Relaxed structures: P63/mmc K3Sb(10-10) on I-42d CuGaSe2(101)

2 cells of K3Sb(10-10) on 4 of CuGaSe2(101), with [0001] along [010]; the film is strained by +4.6% and +2.6% in the plane and −1.7% along its normal. The learned potential PET-MAD placed the film on the substrate, for up to three pairs of terminations. DFT then relaxed up to 6 Å on each side of the interface, with the rest of the substrate held and the rest of the film rigid, and the same atoms of each slab alone.

The interface (40 Cu, 40 Ga, 60 K, 20 Sb and 80 Se atoms), relaxed in r2SCAN+rVV10:
240
Lattice="-11.1886 0 0 0 -12.3769 0 0 0 64" pbc="T T F"
Se -7.374 -10.71 6.723
Se -1.78 -10.71 6.723
Se -10.171 -4.522 6.723
Se -4.577 -4.522 6.723
Cu -5.675 -11.995 7.413
Cu -0.081 -11.995 7.413
Cu -8.472 -5.806 7.413
Cu -2.878 -5.806 7.413
Cu -5.917 -9.428 8.008
Cu -0.322 -9.428 8.008
Cu -8.714 -3.24 8.008
Cu -3.119 -3.24 8.008
Se -6.889 -7.151 8.306
Se -1.294 -7.151 8.306
Se -9.686 -0.962 8.306
Se -4.092 -0.962 8.306
Ga -8.307 -11.367 8.814
Ga -2.712 -11.367 8.814
Ga -11.104 -5.178 8.814
Ga -5.51 -5.178 8.814
Se -9.768 -9.536 9.559
Se -4.174 -9.536 9.559
Se -6.971 -3.348 9.559
Se -1.377 -3.348 9.559
Ga -8.387 -7.625 10.156
Ga -2.793 -7.625 10.156
Ga -11.184 -1.436 10.156
Ga -5.59 -1.436 10.156
Se -6.996 -11.958 10.794
Se -1.402 -11.958 10.794
Se -9.793 -5.77 10.794
Se -4.199 -5.77 10.794
Cu -5.6 -10.112 11.398
Cu -0.005 -10.112 11.398
Cu -8.397 -3.923 11.398
Cu -2.803 -3.923 11.398
Se -6.971 -8.251 12.021
Se -1.377 -8.251 12.021
Se -9.768 -2.063 12.021
Se -4.174 -2.063 12.021
Cu -5.594 -6.388 12.645
Cu 0 -6.388 12.645
Cu -8.392 -0.2 12.645
Cu -2.797 -0.2 12.645
Se -9.79 -10.723 13.249
Se -4.196 -10.723 13.249
Se -6.993 -4.535 13.249
Se -1.399 -4.535 13.249
Ga -8.392 -8.85 13.892
Ga -2.797 -8.85 13.892
Ga -5.594 -2.662 13.892
Ga 0 -2.662 13.892
Se -9.812 -6.987 14.516
Se -4.217 -6.987 14.516
Se -7.015 -0.798 14.516
Se -1.42 -0.798 14.516
Ga -5.594 -11.312 15.14
Ga 0 -11.312 15.14
Ga -8.392 -5.124 15.14
Ga -2.797 -5.124 15.14
Se -6.993 -9.439 15.783
Se -1.399 -9.439 15.783
Se -9.79 -3.251 15.783
Se -4.196 -3.251 15.783
Cu -5.594 -7.586 16.388
Cu 0 -7.586 16.388
Cu -8.392 -1.397 16.388
Cu -2.797 -1.397 16.388
Se -9.768 -11.911 17.011
Se -4.174 -11.911 17.011
Se -6.971 -5.723 17.011
Se -1.377 -5.723 17.011
Cu -8.392 -10.048 17.635
Cu -2.797 -10.048 17.635
Cu -5.594 -3.859 17.635
Cu 0 -3.859 17.635
Se -9.79 -8.194 18.24
Se -4.196 -8.194 18.24
Se -6.993 -2.006 18.24
Se -1.399 -2.006 18.24
Ga -8.392 -6.322 18.883
Ga -2.797 -6.322 18.883
Ga -5.594 -0.133 18.883
Ga 0 -0.133 18.883
Se -7.015 -10.647 19.506
Se -1.42 -10.647 19.506
Se -9.812 -4.458 19.506
Se -4.217 -4.458 19.506
Ga -5.594 -8.784 20.13
Ga 0 -8.784 20.13
Ga -8.392 -2.595 20.13
Ga -2.797 -2.595 20.13
Se -6.993 -6.911 20.773
Se -1.399 -6.911 20.773
Se -9.79 -0.722 20.773
Se -4.196 -0.722 20.773
Cu -8.392 -11.246 21.378
Cu -2.797 -11.246 21.378
Cu -5.594 -5.057 21.378
Cu 0 -5.057 21.378
Se -9.768 -9.383 22.002
Se -4.174 -9.383 22.002
Se -6.971 -3.194 22.002
Se -1.377 -3.194 22.002
Cu -8.392 -7.519 22.625
Cu -2.797 -7.519 22.625
Cu -5.594 -1.331 22.625
Cu 0 -1.331 22.625
Se -6.993 -11.854 23.23
Se -1.399 -11.854 23.23
Se -9.79 -5.666 23.23
Se -4.196 -5.666 23.23
Ga -5.594 -9.981 23.873
Ga 0 -9.981 23.873
Ga -8.392 -3.793 23.873
Ga -2.797 -3.793 23.873
Se -7.015 -8.118 24.497
Se -1.42 -8.118 24.497
Se -9.812 -1.93 24.497
Se -4.217 -1.93 24.497
Ga -5.594 -6.255 25.12
Ga 0 -6.255 25.12
Ga -8.392 -0.067 25.12
Ga -2.797 -0.067 25.12
Se -4.16 -10.543 25.742
Se -6.943 -4.368 25.741
Se -1.374 -4.352 25.745
Se -9.815 -10.584 25.751
Cu -2.755 -8.687 26.399
Cu -8.409 -8.744 26.467
Cu -5.493 -2.571 26.453
Cu -0.014 -2.489 26.513
Se -4.006 -6.692 26.886
Se -9.785 -6.828 27.001
Se -6.958 -0.722 26.951
Se -1.383 -0.561 27.024
Cu -5.536 -11.303 27.545
Cu -8.121 -5.2 27.646
Cu -11.183 -11.016 27.74
Cu -2.686 -4.693 27.759
Se -6.805 -9.355 28.131
Se -9.611 -3.321 28.128
Se -1.514 -9.243 28.373
Se -4.232 -3 28.447
Ga -9.127 -9.639 28.78
Ga -5.183 -7.582 28.797
Ga -8.354 -1.369 28.827
Ga -0.08 -7.357 28.863
Ga -0.716 -3.338 28.918
Ga -2.864 -1.05 28.945
Se -6.636 -5.68 29.439
Se -9.765 -11.881 29.498
Se -4.276 -11.616 29.533
Se -1.437 -5.551 29.688
Ga -3.553 -9.265 29.916
Se -9.744 -8.16 30.591
Ga -5.426 -3.753 30.631
Se -1.272 -1.758 30.606
Se -7.241 -2.05 30.812
K -6.991 -11.22 30.983
K -9.141 -4.738 31.285
K -5.857 -7.263 31.937
K -0.34 -11.2 32.107
K -1.049 -7.179 32.334
Se -3.192 -9.384 32.355
Sb -4.846 -4.17 33.127
K -1.315 -3.448 33.421
Sb -5.43 -10.013 33.68
K -7.516 -1.187 34.109
K -3.369 -0.286 34.594
K -3.37 -7.199 35.062
K -7.29 -6.567 35.073
Sb -10.975 -0.592 35.107
Sb -10.829 -6.481 35.219
K -10.756 -9.783 36.381
K -4.91 -3.574 36.562
K -10.547 -3.53 36.724
K -5.582 -9.892 36.923
Sb -5.214 -6.719 38.347
Sb -5.214 -0.53 38.347
K -8.946 -6.721 38.396
K -1.485 -6.712 38.396
K -8.946 -0.532 38.396
K -1.485 -0.524 38.396
Sb -10.809 -9.81 40.148
K -7.08 -9.812 40.097
K -3.351 -9.813 40.099
Sb -10.809 -3.622 40.148
K -7.08 -3.624 40.097
K -3.351 -3.625 40.099
K -10.814 -6.715 41.828
K -5.216 -6.72 41.802
K -10.814 -0.527 41.828
K -5.216 -0.532 41.802
K -8.946 -9.815 43.532
Sb -5.214 -9.813 43.483
K -1.485 -9.807 43.532
K -8.946 -3.627 43.532
Sb -5.214 -3.625 43.483
K -1.485 -3.618 43.532
K -7.08 -6.718 45.234
K -3.351 -6.719 45.235
K -7.08 -0.529 45.234
K -3.351 -0.531 45.235
Sb -10.809 -6.716 45.284
Sb -10.809 -0.528 45.284
K -5.216 -9.815 46.938
K -5.216 -3.626 46.938
K -10.814 -9.809 46.964
K -10.814 -3.621 46.964
Sb -5.214 -6.719 48.62
Sb -5.214 -0.53 48.62
K -8.946 -6.721 48.668
K -1.485 -6.712 48.668
K -8.946 -0.532 48.668
K -1.485 -0.524 48.668
Sb -10.809 -9.81 50.42
K -7.08 -9.812 50.37
K -3.351 -9.813 50.371
Sb -10.809 -3.622 50.42
K -7.08 -3.624 50.37
K -3.351 -3.625 50.371
K -10.806 -6.714 52.053
K -5.213 -6.722 52.119
K -10.806 -0.526 52.053
K -5.213 -0.533 52.119
K -8.962 -9.808 53.788
K -1.473 -9.805 53.785
K -8.962 -3.62 53.788
K -1.473 -3.616 53.785
Sb -5.212 -9.811 53.947
Sb -5.212 -3.623 53.947
Sb -10.805 -6.701 55.496
K -7.166 -6.716 55.487
K -3.251 -6.704 55.488
Sb -10.805 -0.513 55.496
K -7.166 -0.528 55.487
K -3.251 -0.516 55.488
K -10.799 -9.793 57.264
K -10.799 -3.604 57.264

The strained slab of P63/mmc K3Sb(10-10) alone (60 K and 20 Sb atoms), relaxed in r2SCAN+rVV10:
80
Lattice="-11.1886 0 0 0 -12.3769 0 0 0 40.32" pbc="T T F"
K -5.108 -6.709 7.284
K -5.082 -0.531 7.282
K -8.782 -9.808 9.036
Sb -5.164 -9.806 9.045
K -1.552 -9.822 9.043
K -8.788 -3.629 9.043
Sb -5.16 -3.619 9.048
K -1.546 -3.641 9.042
Sb -10.772 -6.726 10.594
Sb -10.773 -0.541 10.591
K -7.017 -6.722 10.749
K -7.021 -0.537 10.732
K -3.312 -6.729 10.776
K -3.312 -0.544 10.776
K -10.763 -9.826 12.405
K -10.763 -3.636 12.409
K -5.172 -9.822 12.491
K -5.177 -3.636 12.499
Sb -5.162 -6.729 14.121
Sb -5.162 -0.541 14.121
K -8.894 -6.731 14.17
K -1.433 -6.723 14.169
K -8.894 -0.543 14.17
K -1.433 -0.534 14.169
Sb -10.757 -9.821 15.922
K -7.028 -9.823 15.871
K -3.299 -9.824 15.873
Sb -10.757 -3.632 15.922
K -7.028 -3.634 15.871
K -3.299 -3.635 15.873
K -10.762 -6.726 17.602
K -5.164 -6.731 17.576
K -10.762 -0.537 17.602
K -5.164 -0.542 17.576
K -8.894 -9.826 19.306
Sb -5.162 -9.823 19.257
K -1.433 -9.817 19.306
K -8.894 -3.637 19.306
Sb -5.162 -3.635 19.257
K -1.433 -3.629 19.306
K -7.028 -6.729 21.007
K -3.299 -6.73 21.009
K -7.028 -0.54 21.007
K -3.299 -0.541 21.009
Sb -10.757 -6.727 21.058
Sb -10.757 -0.538 21.058
K -10.762 -9.82 22.738
K -5.164 -9.825 22.712
K -10.762 -3.631 22.738
K -5.164 -3.637 22.712
K -8.894 -6.731 24.442
Sb -5.162 -6.729 24.393
K -1.433 -6.723 24.442
K -8.894 -0.543 24.442
Sb -5.162 -0.541 24.393
K -1.433 -0.534 24.442
K -7.028 -9.823 26.143
K -3.299 -9.824 26.145
K -7.028 -3.634 26.143
K -3.299 -3.635 26.145
Sb -10.757 -9.821 26.194
Sb -10.757 -3.632 26.194
K -10.754 -6.725 27.826
K -10.754 -0.536 27.826
K -5.161 -6.732 27.892
K -5.161 -0.544 27.892
K -8.91 -9.819 29.561
K -1.421 -9.815 29.559
K -8.91 -3.63 29.561
K -1.421 -3.627 29.559
Sb -5.16 -9.822 29.72
Sb -5.16 -3.633 29.72
Sb -10.752 -6.712 31.27
K -7.114 -6.727 31.261
K -3.199 -6.715 31.262
Sb -10.752 -0.523 31.27
K -7.114 -0.538 31.261
K -3.199 -0.526 31.262
K -10.747 -9.803 33.038
K -10.747 -3.615 33.038

The interface (40 Cu, 40 Ga, 60 K, 20 Sb and 80 Se atoms), relaxed in r2SCAN+rVV10:
240
Lattice="-11.1886 0 0 0 -12.3769 0 0 0 64" pbc="T T F"
Se -6.977 -7.072 6.688
Se -1.382 -7.072 6.688
Se -9.774 -0.883 6.688
Se -4.179 -0.883 6.688
Se -9.874 -9.463 7.699
Se -4.28 -9.463 7.699
Se -7.077 -3.274 7.699
Se -1.483 -3.274 7.699
Ga -8.784 -11.539 7.877
Ga -3.19 -11.539 7.877
Ga -5.987 -5.35 7.877
Ga -0.393 -5.35 7.877
Ga -8.403 -7.72 8.473
Ga -2.809 -7.72 8.473
Ga -5.606 -1.532 8.473
Ga -0.012 -1.532 8.473
Se -6.907 -11.954 9.252
Se -1.313 -11.954 9.252
Se -9.704 -5.765 9.252
Se -4.11 -5.765 9.252
Cu -11.076 -10.041 9.693
Cu -5.482 -10.041 9.693
Cu -8.279 -3.852 9.693
Cu -2.685 -3.852 9.693
Se -6.99 -8.272 10.389
Se -1.396 -8.272 10.389
Se -9.787 -2.083 10.389
Se -4.193 -2.083 10.389
Cu -5.627 -6.399 11.005
Cu -0.032 -6.399 11.005
Cu -8.424 -0.21 11.005
Cu -2.83 -0.21 11.005
Se -9.795 -10.711 11.624
Se -4.201 -10.711 11.624
Se -6.998 -4.522 11.624
Se -1.404 -4.522 11.624
Ga -8.392 -8.85 12.265
Ga -2.797 -8.85 12.265
Ga -5.594 -2.662 12.265
Ga 0 -2.662 12.265
Se -9.812 -6.987 12.888
Se -4.217 -6.987 12.888
Se -7.015 -0.798 12.888
Se -1.42 -0.798 12.888
Ga -5.594 -11.312 13.512
Ga 0 -11.312 13.512
Ga -8.392 -5.124 13.512
Ga -2.797 -5.124 13.512
Se -6.993 -9.439 14.155
Se -1.399 -9.439 14.155
Se -9.79 -3.251 14.155
Se -4.196 -3.251 14.155
Cu -5.594 -7.586 14.76
Cu 0 -7.586 14.76
Cu -8.392 -1.397 14.76
Cu -2.797 -1.397 14.76
Se -9.768 -11.911 15.384
Se -4.174 -11.911 15.384
Se -6.971 -5.723 15.384
Se -1.377 -5.723 15.384
Cu -8.392 -10.048 16.007
Cu -2.797 -10.048 16.007
Cu -5.594 -3.859 16.007
Cu 0 -3.859 16.007
Se -9.79 -8.194 16.612
Se -4.196 -8.194 16.612
Se -6.993 -2.006 16.612
Se -1.399 -2.006 16.612
Ga -8.392 -6.322 17.255
Ga -2.797 -6.322 17.255
Ga -5.594 -0.133 17.255
Ga 0 -0.133 17.255
Se -7.015 -10.647 17.879
Se -1.42 -10.647 17.879
Se -9.812 -4.458 17.879
Se -4.217 -4.458 17.879
Ga -5.594 -8.784 18.502
Ga 0 -8.784 18.502
Ga -8.392 -2.595 18.502
Ga -2.797 -2.595 18.502
Se -6.993 -6.911 19.145
Se -1.399 -6.911 19.145
Se -9.79 -0.722 19.145
Se -4.196 -0.722 19.145
Cu -8.392 -11.246 19.75
Cu -2.797 -11.246 19.75
Cu -5.594 -5.057 19.75
Cu 0 -5.057 19.75
Se -9.768 -9.383 20.374
Se -4.174 -9.383 20.374
Se -6.971 -3.194 20.374
Se -1.377 -3.194 20.374
Cu -8.392 -7.519 20.998
Cu -2.797 -7.519 20.998
Cu -5.594 -1.331 20.998
Cu 0 -1.331 20.998
Se -6.993 -11.854 21.602
Se -1.399 -11.854 21.602
Se -9.79 -5.666 21.602
Se -4.196 -5.666 21.602
Ga -5.594 -9.981 22.245
Ga 0 -9.981 22.245
Ga -8.392 -3.793 22.245
Ga -2.797 -3.793 22.245
Se -7.015 -8.118 22.869
Se -1.42 -8.118 22.869
Se -9.812 -1.93 22.869
Se -4.217 -1.93 22.869
Ga -5.594 -6.255 23.493
Ga 0 -6.255 23.493
Ga -8.392 -0.067 23.493
Ga -2.797 -0.067 23.493
Se -9.79 -10.57 24.136
Se -4.196 -10.57 24.136
Se -6.993 -4.382 24.136
Se -1.399 -4.382 24.136
Cu -8.392 -8.717 24.74
Cu -2.797 -8.717 24.74
Cu -5.594 -2.529 24.74
Cu 0 -2.529 24.74
Se -9.768 -6.854 25.364
Se -4.174 -6.854 25.364
Se -6.971 -0.665 25.364
Se -1.377 -0.665 25.364
Cu -11.167 -11.193 26.022
Cu -5.57 -11.204 26.01
Cu -8.444 -4.955 25.961
Cu -2.763 -5.037 26.055
Se -6.963 -9.341 26.534
Se -4.148 -3.131 26.515
Se -1.387 -9.325 26.591
Se -9.846 -3.127 26.627
Ga -11.154 -7.474 27.229
Ga -5.6 -7.481 27.233
Ga -8.427 -1.27 27.184
Ga -2.749 -1.312 27.263
Se -4.142 -11.775 27.842
Se -7.037 -5.564 27.794
Se -9.706 -11.717 27.868
Se -1.307 -5.574 27.883
Ga -5.47 -3.789 28.417
Ga -2.751 -9.871 28.531
Ga -8.119 -9.924 28.581
Ga -11.122 -3.684 28.683
Cu -3.423 -5.866 28.811
Se -6.911 -1.835 29.027
Se -9.556 -7.933 29.055
Cu -6.061 -11.97 29.158
Se -4.249 -8.068 29.167
Cu -0.332 -12.108 29.253
Se -1.468 -1.857 29.274
Cu -8.665 -5.665 29.462
Cu -11.05 -9.368 29.885
Cu -8.553 -3.122 29.908
Se -4.387 -4.382 30.387
Se -1.584 -10.589 30.544
Se -6.976 -10.401 30.605
Se -10.126 -4.433 30.822
Cu -2.788 -2.746 31.112
Cu -5.041 -9.062 31.263
K -2.129 -6.447 31.506
K -4.083 -12.164 31.584
K -10.874 -1.393 32.566
K -6.743 -3.396 32.702
K -7.498 -8.221 33.144
K -0.065 -9.125 33.349
Sb -3.857 -8.853 33.426
Sb -3.091 -2.451 33.538
K -5.816 -11.544 34.812
K -0.956 -4.839 34.932
Sb -9.358 -11.513 35.044
K -4.943 -5.663 34.973
Sb -8.705 -5.452 35.004
K -1.835 -11.84 35.172
K -8.98 -2.29 36.515
K -3.332 -8.558 36.736
K -8.951 -8.499 36.717
K -3.695 -2.372 36.803
K -10.874 -11.629 38.447
K -7.146 -11.638 38.447
Sb -3.414 -11.636 38.398
K -10.874 -5.441 38.447
K -7.146 -5.449 38.447
Sb -3.414 -5.447 38.398
K -5.281 -8.541 40.149
K -5.281 -2.352 40.149
Sb -9.009 -8.539 40.199
K -1.552 -8.542 40.15
Sb -9.009 -2.35 40.199
K -1.552 -2.353 40.15
K -9.015 -11.632 41.879
K -3.417 -11.637 41.853
K -9.015 -5.444 41.879
K -3.417 -5.449 41.853
Sb -3.414 -8.541 43.535
Sb -3.414 -2.353 43.535
K -10.874 -8.535 43.583
K -7.146 -8.543 43.583
K -7.146 -2.355 43.583
K -10.874 -2.347 43.583
Sb -9.009 -11.633 45.335
K -5.281 -11.635 45.285
K -1.552 -11.636 45.286
Sb -9.009 -5.444 45.335
K -5.281 -5.446 45.285
K -1.552 -5.448 45.286
K -9.015 -8.538 47.016
K -3.417 -8.543 46.989
K -3.417 -2.354 46.989
K -9.015 -2.349 47.016
K -10.874 -11.629 48.719
K -7.146 -11.638 48.72
Sb -3.414 -11.636 48.671
K -10.874 -5.441 48.719
K -7.146 -5.449 48.72
Sb -3.414 -5.447 48.671
K -5.281 -8.541 50.421
K -1.552 -8.542 50.423
K -5.281 -2.352 50.421
K -1.552 -2.353 50.423
Sb -9.009 -8.539 50.471
Sb -9.009 -2.35 50.471
K -9.006 -11.631 52.104
K -9.006 -5.442 52.104
K -3.414 -11.639 52.17
K -3.414 -5.45 52.17
K -10.862 -8.533 53.836
K -7.162 -8.537 53.839
K -10.862 -2.345 53.836
K -7.162 -2.348 53.839
Sb -3.413 -8.54 53.998
Sb -3.413 -2.351 53.998
Sb -9.005 -11.618 55.547
K -5.366 -11.633 55.538
K -1.452 -11.621 55.54
Sb -9.005 -5.429 55.547
K -5.366 -5.445 55.538
K -1.452 -5.433 55.54
K -8.999 -8.521 57.316
K -8.999 -2.333 57.316
